Relaxed surfaces of CdO3Na4 (P-1)

Miller indices refer to the conventional cell with roughly a = 6.6 Å, b = 5.4 Å, c = 7.7 Å, alpha = 90.0°, beta = 73.2°, gamma = 65.9°. A slab's termination, or an adsorbate's site, needn't be the most stable one. Unless it was free, the lattice is the bulk crystal's, which may come from another functional.

A (211) slab (8 Cd, 32 Na and 24 O atoms), relaxed in r2SCAN+rVV10:
64
Lattice="8.6838 0 0 -3.5414 8.5842 0 0 0 27.1452" pbc="T T F"
O 3.641 1.975 7.737
Na 5.682 2.921 7.914
Na 1.421 1.654 7.963
Cd 3.112 3.995 8.109
O 4.882 5.104 8.136
Na 3.768 7.034 8.079
Na -2.174 6.542 8.284
O -3.246 8.46 8.803
O 1.169 3.809 8.864
Na 0.852 5.975 9.054
Na 4.271 0.753 9.357
O 2.221 7.603 9.681
Cd 7.277 0.621 9.909
O 6.334 2.518 10.178
Na -0.548 3.872 10.177
Na 5.455 4.722 10.297
O -1.165 6.158 10.361
Cd -2.186 8.132 10.745
Na 2.09 3.056 10.845
Na 0.617 7.475 11.303
Na 3.455 6.637 11.365
O 2.945 0.889 11.462
Na 4.632 2.355 11.651
O 3.779 4.467 11.938
O 4.725 8.536 12.085
Na 7.328 2.125 12.246
Na -0.886 5.48 12.536
O 0.345 3.509 12.583
Na 1.294 1.447 13.077
Cd 1.974 4.763 13.297
O 1.272 6.897 13.37
Na 3.878 0.51 13.554
Na 3.017 8.452 13.591
O 5.622 2.065 13.776
Cd 4.921 4.198 13.848
Na -3.084 7.515 14.069
Na -0.904 3.482 14.61
O -2.135 5.453 14.562
Na -0.434 6.837 14.899
O 2.169 0.425 15.06
O 3.116 4.495 15.207
Na 2.262 6.606 15.494
O 3.949 8.072 15.683
Na 6.277 1.486 15.842
Na 3.44 2.324 15.781
Na 4.805 5.905 16.3
Cd 0.397 0.829 16.4
O -0.624 2.804 16.784
Na 1.439 4.239 16.848
Na -1.241 5.09 16.969
O 0.56 6.443 16.967
Cd -0.382 8.341 17.236
O 4.674 1.359 17.464
Na 2.623 8.208 17.789
Na 6.042 2.986 18.091
O 1.457 0.502 18.342
O 5.725 5.153 18.282
Na 0.385 2.419 18.861
O 2.013 3.858 19.009
Cd 3.782 4.966 19.036
Na 3.127 1.928 19.067
Na 1.212 6.04 19.231
Na 5.474 7.308 19.182
O 3.253 6.986 19.408

A (1-10) slab (8 Cd, 32 Na and 24 O atoms), relaxed in r2SCAN+rVV10:
64
Lattice="7.5802 0 0 -1.7005 10.0326 0 0 0 26.0039" pbc="T T F"
Na 1.335 5.084 7.265
Na 3.282 8.08 7.631
Na 3.158 1.748 7.744
Na 6.688 1.745 7.722
O -0.565 4.188 8.045
Cd 5.003 4.546 8.052
O 4.94 0.253 8.288
O 1.139 0.878 8.331
O 3.047 3.943 8.337
O 1.381 7.074 8.454
O 4.971 6.865 8.623
Na 1.038 9.282 8.634
Na 5.464 9.283 8.812
Cd -0.534 6.361 9.162
Na 0.933 3.014 9.282
Na 3.034 5.956 9.361
Cd 4.943 0.408 10.495
Na 1.352 0.626 10.51
Na 3.337 3.514 10.664
Na 1.56 7.39 10.954
Na 4.825 7.411 11.028
O 5.241 9.722 11.178
O -0.528 6.398 11.369
O 1.4 9.525 11.385
O 3.249 5.769 11.537
O 1.369 2.637 11.58
O 5.032 2.455 11.673
Na 5.463 4.762 11.891
Na 1.162 4.813 11.996
Cd 7.027 1.726 12.273
Na 3.15 1.459 12.428
Na -0.726 8.639 12.353
Na -0.373 6.222 13.575
Cd 3.33 5.956 13.731
Na 1.802 9.075 13.651
Na 1.615 2.868 14.008
Na 4.894 2.92 14.113
O 5.325 5.227 14.331
O 1.408 5.045 14.424
O 7.108 1.912 14.467
O 3.305 1.284 14.635
O -0.324 8.189 14.619
O 3.415 7.992 14.826
Na 5.532 0.27 14.976
Na 1.217 0.292 15.05
Na -0.56 4.167 15.34
Na 1.425 7.055 15.493
Cd 5.414 7.273 15.509
Na -0.257 1.725 16.643
Na 1.844 4.668 16.721
Cd 3.31 1.32 16.842
Na 3.193 8.431 17.192
O 5.386 0.817 17.381
Na 0.038 8.432 17.37
O 1.396 0.607 17.55
O -0.27 3.738 17.667
O 1.638 6.804 17.672
O 5.417 7.428 17.716
Cd 5.354 3.135 17.952
O 3.342 3.494 17.958
Na -0.381 5.934 18.26
Na 3.669 5.936 18.282
Na 5.375 9.634 18.373
Na 1.442 2.597 18.739

A (100) slab (4 Cd, 16 Na and 12 O atoms), relaxed in r2SCAN+rVV10:
32
Lattice="5.4474 0 0 -0.083 7.5797 0 0 0 24.8928" pbc="T T F"
Na 2.214 6.52 7.583
Na 4.776 6.528 7.671
O 3.536 4.716 7.86
O 3.604 0.716 7.977
Cd 3.001 2.705 8.018
Na 5.356 4.357 9.208
Na 0.008 1.105 9.298
O 0.865 6.502 9.384
O 1.55 2.737 9.743
Na 2.513 4.897 9.923
Na 2.619 0.47 10.075
Cd 5.24 6.529 11.343
Na 0.143 2.905 11.439
O 4.433 0.96 11.531
O 4.119 4.627 11.471
Na 2.858 2.589 11.741
Na 2.507 4.99 13.152
O 1.246 2.953 13.422
O 0.932 6.62 13.361
Cd 0.124 1.05 13.55
Na 5.222 4.675 13.454
Na 2.745 7.11 14.817
Na 2.852 2.683 14.97
O 3.814 4.843 15.15
O 4.499 1.078 15.508
Na 5.356 6.475 15.595
Na 0.008 3.222 15.684
Cd 2.363 4.875 16.875
O 1.76 6.864 16.916
O 1.828 2.864 17.033
Na 0.589 1.051 17.222
Na 3.15 1.06 17.309

A (111) slab (6 Cd, 24 Na and 18 O atoms), relaxed in r2SCAN+rVV10:
48
Lattice="6.4747 0 0 -2.4197 8.3539 0 0 0 26.9617" pbc="T T F"
Na 0.483 0.421 7.266
O 1.4 2.383 7.751
Na -0.788 2.735 7.983
Na 1.554 6.995 7.982
O 4.952 0.67 8.392
Na 4.641 5.533 8.519
O -0.653 7.44 8.555
Cd 2.837 1.097 8.814
Cd 1.545 3.741 9.421
O 2.572 5.712 9.555
Na 3.88 7.849 9.823
O -0.601 4.116 9.928
Na 0.208 6.291 10.276
Na 5.276 1.89 10.526
O 2.904 2.3 10.715
Na 3.86 4.323 10.844
Na 2.38 6.453 11.721
O 5.765 0.113 11.954
Na 3.345 0.523 12.164
Na -0.438 4.498 12.323
O 0.349 6.675 12.603
Na 2.374 2.981 12.797
O 3.68 5.075 12.97
Cd -1.747 7.044 13.155
Cd 5.802 1.309 13.806
O 0.375 3.279 13.991
Na 1.682 5.372 14.165
O 3.706 1.679 14.358
Na 4.493 3.856 14.638
Na 0.71 7.83 14.798
O -1.71 8.241 15.008
Na 1.675 1.901 15.241
Na 0.195 4.03 16.117
O 1.151 6.054 16.247
Na -1.221 6.464 16.436
Na 3.847 2.063 16.686
O 4.656 4.237 17.034
Na 0.175 0.505 17.139
O 1.483 2.642 17.407
Cd 2.51 4.612 17.541
Cd 1.218 7.257 18.148
O 4.708 0.914 18.407
Na -0.586 2.821 18.442
O -0.897 7.684 18.57
Na 2.501 1.359 18.98
Na 4.843 5.619 18.978
O 2.655 5.971 19.211
Na 3.572 7.932 19.695
